Relaxed structures from a DFT study of SF6 adsorbed on amorphous Al2O3 with 7.2 F per nm²

They can include metastable forms and reference structures, such as a clean host or a free molecule. Learned potentials proposed many of the starting structures, and made any amorphous part.

A slab (Al36F14H6O53S), relaxed in r2SCAN+rVV10 with the first 52 atoms held:
110
Lattice="10.3634 0 0 -0.0736 10.699 0 0 0 32" pbc="T T F"
H 0.559 4.656 5
H 9.607 0.713 5.199
H 5.632 10.403 5.731
O 0.467 5.129 5.829
O 9.748 10.666 5.761
H 9.216 6.821 6.071
O 5.081 10.394 6.52
H 5.85 3.325 6.611
H 1.074 0.032 6.696
O 8.667 6.339 6.703
O 9.895 2.857 6.856
O 7.309 9.059 6.923
O 7.394 1.112 7.008
O 5.21 2.731 7.013
O 2.407 3.369 7.13
Al 9.449 4.684 7.081
Al 1.776 5.05 7.104
O 2.843 6.349 7.106
Al 8.641 10.293 7.097
O 1.708 0.529 7.281
Al 1.059 2.227 7.485
Al 5.694 1.061 7.626
O 7.882 4.029 7.639
O 9.609 8.793 7.656
Al 8.473 2.212 7.85
Al 5.698 9.097 7.78
Al 8.071 7.673 7.858
O 3.776 9.044 8.201
Al 3.864 3.176 8.336
O 0.419 4.942 8.326
O 9.387 0.712 8.424
Al 3.141 7.388 8.432
O 4.031 1.361 8.509
O 6.329 7.542 8.528
Al 2.936 10.63 8.5
O 5.972 10.427 8.972
Al 6.879 4.149 9.114
O 0.801 2.328 9.245
O 5.134 4.168 9.174
Al 10.305 8.272 9.16
O 1.593 7.613 9.329
O 9.011 7.104 9.36
O 7.605 2.534 9.503
O 2.728 4.054 9.619
Al 0.226 0.58 9.739
O 4.096 6.629 9.674
Al 0.954 4.024 9.782
O 1.936 10.629 9.955
O 7.274 5.504 10.122
Al 5.875 6.843 10.183
O 9.971 9.604 10.252
Al 4.009 4.947 10.604
Al 8.879 5.944 10.701
Al 5.892 10.091 10.683
O 10.068 4.608 10.887
Al 8.132 1.838 11.043
Al 1.984 7.237 11.043
O 9.811 1.268 11.226
O 6.343 8.376 11.211
O 7.016 0.557 11.471
O 2.478 5.626 11.528
O 5.213 5.713 11.644
O 0.301 7.431 11.656
Al 2.601 10.425 11.687
O 4.46 10.546 11.66
Al 10.072 9.137 11.904
O 2.764 8.525 11.983
O 8.052 3.241 12.106
O 2.303 1.424 12.33
O 5.223 2.487 12.3
O 8.611 5.897 12.524
O 0.898 10.179 12.588
Al 0.453 1.201 12.749
Al 9.563 4.269 12.704
Al 5.748 0.687 12.942
F 0.442 3.008 12.91
O 8.838 8.504 12.945
Al 7.051 8.489 12.962
Al 3.62 2.326 13.05
Al 6.638 3.158 13.194
Al 2.26 5.22 13.267
Al 5.125 5.942 13.381
Al 9.97 6.963 13.361
O 0.549 5.432 13.474
O 3.232 3.882 13.577
Al 2.757 8.138 13.726
O 6.598 9.994 13.689
O 6.484 7.046 13.799
O 3.462 6.519 13.855
O 9.524 1.185 14.037
O 6.179 4.643 13.993
F 4.272 1.03 14.06
O 6.824 1.678 14.077
Al 7.68 5.64 14.216
F 1.054 7.875 14.16
O 8.718 4.09 14.386
Al 7.928 0.403 14.666
F 3.428 9.298 14.661
F 8.977 6.715 14.856
Al 9.415 2.635 15.143
F 8.289 9.885 15.718
F 0.516 2.972 15.83
F 8.297 1.788 16.132
F 7.205 5.583 16.35
F 5.11 6.41 16.429
F 6.834 7.771 16.71
S 6.332 6.486 17.423
F 5.864 5.143 18.074
F 7.582 6.502 18.357
F 5.497 7.315 18.439

A slab (Al36F14H6O53S), relaxed in r2SCAN+rVV10 with the first 52 atoms held:
110
Lattice="10.3634 0 0 -0.0736 10.699 0 0 0 32" pbc="T T F"
H 0.559 4.656 5
H 9.607 0.713 5.199
H 5.632 10.403 5.731
O 0.467 5.129 5.829
O 9.748 10.666 5.761
H 9.216 6.821 6.071
O 5.081 10.394 6.52
H 5.85 3.325 6.611
H 1.074 0.032 6.696
O 8.667 6.339 6.703
O 9.895 2.857 6.856
O 7.309 9.059 6.923
O 7.394 1.112 7.008
O 5.21 2.731 7.013
O 2.407 3.369 7.13
Al 9.449 4.684 7.081
Al 1.776 5.05 7.104
O 2.843 6.349 7.106
Al 8.641 10.293 7.097
O 1.708 0.529 7.281
Al 1.059 2.227 7.485
Al 5.694 1.061 7.626
O 7.882 4.029 7.639
O 9.609 8.793 7.656
Al 8.473 2.212 7.85
Al 5.698 9.097 7.78
Al 8.071 7.673 7.858
O 3.776 9.044 8.201
Al 3.864 3.176 8.336
O 0.419 4.942 8.326
O 9.387 0.712 8.424
Al 3.141 7.388 8.432
O 4.031 1.361 8.509
O 6.329 7.542 8.528
Al 2.936 10.63 8.5
O 5.972 10.427 8.972
Al 6.879 4.149 9.114
O 0.801 2.328 9.245
O 5.134 4.168 9.174
Al 10.305 8.272 9.16
O 1.593 7.613 9.329
O 9.011 7.104 9.36
O 7.605 2.534 9.503
O 2.728 4.054 9.619
Al 0.226 0.58 9.739
O 4.096 6.629 9.674
Al 0.954 4.024 9.782
O 1.936 10.629 9.955
O 7.274 5.504 10.122
Al 5.875 6.843 10.183
O 9.971 9.604 10.252
Al 4.009 4.947 10.604
Al 8.879 5.943 10.701
Al 5.892 10.091 10.683
O 10.068 4.607 10.887
Al 8.132 1.838 11.043
Al 1.985 7.237 11.042
O 9.812 1.267 11.227
O 6.342 8.376 11.212
O 7.016 0.557 11.47
O 2.479 5.627 11.529
O 5.213 5.714 11.644
O 0.301 7.43 11.654
Al 2.602 10.425 11.688
O 4.46 10.547 11.661
Al 10.072 9.137 11.903
O 2.764 8.525 11.981
O 8.052 3.24 12.106
O 2.303 1.423 12.332
O 5.225 2.488 12.302
O 8.611 5.897 12.524
O 0.898 10.178 12.588
Al 9.562 4.268 12.703
Al 0.453 1.199 12.752
Al 5.75 0.688 12.943
F 0.439 3.006 12.916
O 8.837 8.503 12.944
Al 7.051 8.489 12.964
Al 3.621 2.327 13.051
Al 6.641 3.159 13.196
Al 2.261 5.221 13.268
Al 5.126 5.945 13.38
Al 9.97 6.962 13.355
O 0.549 5.431 13.473
O 3.231 3.881 13.577
Al 2.756 8.139 13.724
O 6.599 9.995 13.688
O 6.483 7.048 13.803
O 3.464 6.521 13.857
O 9.526 1.182 14.043
O 6.178 4.645 13.994
F 4.275 1.034 14.061
O 6.828 1.678 14.079
Al 7.679 5.641 14.221
F 1.053 7.873 14.158
O 8.717 4.089 14.384
F 3.413 9.315 14.648
Al 7.926 0.398 14.67
F 8.979 6.715 14.851
Al 9.412 2.634 15.144
F 8.283 9.88 15.725
F 0.501 2.987 15.848
F 8.295 1.793 16.138
F 7.079 5.636 16.297
F 9.094 5.323 17.268
F 8.107 7.299 17.415
S 7.722 5.846 17.812
F 7.298 4.372 18.126
F 6.312 6.341 18.273
F 8.306 6.026 19.243

A slab (Al36F14H6O53S), relaxed in r2SCAN+rVV10 with the first 52 atoms held:
110
Lattice="10.3634 0 0 -0.0736 10.699 0 0 0 32" pbc="T T F"
H 0.559 4.656 5
H 9.607 0.713 5.199
H 5.632 10.403 5.731
O 0.467 5.129 5.829
O 9.748 10.666 5.761
H 9.216 6.821 6.071
O 5.081 10.394 6.52
H 5.85 3.325 6.611
H 1.074 0.032 6.696
O 8.667 6.339 6.703
O 9.895 2.857 6.856
O 7.309 9.059 6.923
O 7.394 1.112 7.008
O 5.21 2.731 7.013
O 2.407 3.369 7.13
Al 9.449 4.684 7.081
Al 1.776 5.05 7.104
O 2.843 6.349 7.106
Al 8.641 10.293 7.097
O 1.708 0.529 7.281
Al 1.059 2.227 7.485
Al 5.694 1.061 7.626
O 7.882 4.029 7.639
O 9.609 8.793 7.656
Al 8.473 2.212 7.85
Al 5.698 9.097 7.78
Al 8.071 7.673 7.858
O 3.776 9.044 8.201
Al 3.864 3.176 8.336
O 0.419 4.942 8.326
O 9.387 0.712 8.424
Al 3.141 7.388 8.432
O 4.031 1.361 8.509
O 6.329 7.542 8.528
Al 2.936 10.63 8.5
O 5.972 10.427 8.972
Al 6.879 4.149 9.114
O 0.801 2.328 9.245
O 5.134 4.168 9.174
Al 10.305 8.272 9.16
O 1.593 7.613 9.329
O 9.011 7.104 9.36
O 7.605 2.534 9.503
O 2.728 4.054 9.619
Al 0.226 0.58 9.739
O 4.096 6.629 9.674
Al 0.954 4.024 9.782
O 1.936 10.629 9.955
O 7.274 5.504 10.122
Al 5.875 6.843 10.183
O 9.971 9.604 10.252
Al 4.009 4.947 10.604
Al 8.879 5.944 10.701
Al 5.892 10.091 10.683
O 10.068 4.608 10.886
Al 8.132 1.838 11.043
Al 1.985 7.238 11.043
O 9.812 1.268 11.226
O 6.343 8.377 11.211
O 7.016 0.557 11.471
O 2.479 5.626 11.528
O 5.213 5.713 11.644
O 0.302 7.431 11.656
Al 2.602 10.426 11.686
O 4.46 10.546 11.66
Al 10.072 9.137 11.904
O 2.765 8.526 11.983
O 8.052 3.241 12.106
O 2.303 1.424 12.329
O 5.223 2.487 12.3
O 8.612 5.898 12.524
O 0.899 10.179 12.588
Al 0.453 1.201 12.749
Al 9.563 4.269 12.703
Al 5.748 0.687 12.942
F 0.442 3.009 12.91
O 8.838 8.504 12.944
Al 3.621 2.327 13.05
Al 7.052 8.489 12.962
Al 6.638 3.159 13.194
Al 2.26 5.221 13.267
Al 5.125 5.942 13.381
Al 9.97 6.963 13.361
O 0.55 5.432 13.474
O 3.232 3.882 13.577
Al 2.758 8.138 13.726
O 6.598 9.994 13.689
O 6.484 7.047 13.799
O 3.463 6.519 13.855
O 9.524 1.186 14.036
O 6.179 4.644 13.993
F 4.272 1.031 14.059
O 6.824 1.678 14.077
Al 7.68 5.641 14.217
F 1.055 7.876 14.16
O 8.718 4.091 14.386
Al 7.929 0.404 14.665
F 3.428 9.298 14.662
F 8.978 6.716 14.856
Al 9.415 2.636 15.143
F 8.292 9.886 15.718
F 0.515 2.974 15.831
F 8.297 1.789 16.131
F 7.204 5.588 16.348
F 5.112 6.422 16.435
F 6.841 7.78 16.697
S 6.339 6.501 17.421
F 5.872 5.163 18.083
F 7.596 6.519 18.347
F 5.513 7.338 18.438
